Relaxed point defects in La4O4Se3 (Amm2)

Each is one defect in a periodic cell, named by the atoms that it adds and removes. Nearby atoms may have rearranged, and its site needn't be the most stable one. Unless it was free, the lattice is the bulk crystal's, which may come from another functional.

O in place of one La atom (La19O21Se15, charge +1), loosely relaxed in r2SCAN:
55
Lattice="-8.5692 -2.0537 6.6218 -8.5692 -2.0537 -6.6218 8.5692 -8.2148 0" pbc="T T T"
La -8.517 -2.061 -6.59
La -4.329 -6.232 -6.482
O -6.721 -2.044 -5.242
O -4.315 -8.247 -5.143
O -4.341 -4.585 -4.998
La -6.417 -4.092 -4.36
La -2.035 -8.19 -4.244
Se 0.033 -10.247 -2.537
Se -8.723 -6.165 -2.496
Se -0.097 -6.158 -2.497
Se 2.992 -6.191 -1.983
Se -3.184 -6.141 -2.012
Se -5.223 -2.06 -2.012
Se -5.68 -6.118 -1.89
Se -6.24 -10.3 -1.773
Se -11.042 -6.119 -1.792
Se -2.79 -2.068 -1.778
Se -2.22 -10.316 -1.699
La -8.605 -8.199 -0.015
La -0.063 -8.208 0.002
La -8.514 -4.101 -0.045
La -0.032 -4.137 -0.018
La 4.29 -8.219 0.201
La -4.354 -8.137 0.154
La -4.301 -4.101 0.196
O 0.016 -10.252 1.113
O -8.615 -10.242 1.111
O -10.683 -8.286 1.108
O -6.54 -8.135 1.12
O -2.121 -8.145 1.149
O -8.571 -6.15 1.092
O 2.014 -4.211 1.116
O -0.056 -2.1 1.111
O 2.092 -8.215 1.152
O 6.451 -8.21 1.216
O -0.045 -6.173 1.17
O -10.404 -4.12 1.224
O -6.474 -4.085 1.158
O -2.142 -4.129 1.181
O -4.328 -6.136 1.473
O -4.299 -2.049 1.507
O -4.359 -9.833 1.582
O -11.799 -4.138 1.632
La -6.463 -10.251 2.307
La -2.268 -10.278 2.291
La -10.784 -6.201 2.319
La -6.589 -6.182 2.377
La -2.111 -6.161 2.384
La 2.026 -6.173 2.361
La -6.559 -2.042 2.38
La -2.05 -2.048 2.37
Se 0.025 -8.203 4.126
Se -8.427 -4.122 4.12
Se -3.084 -8.257 4.698
Se -6.143 -4.051 4.862
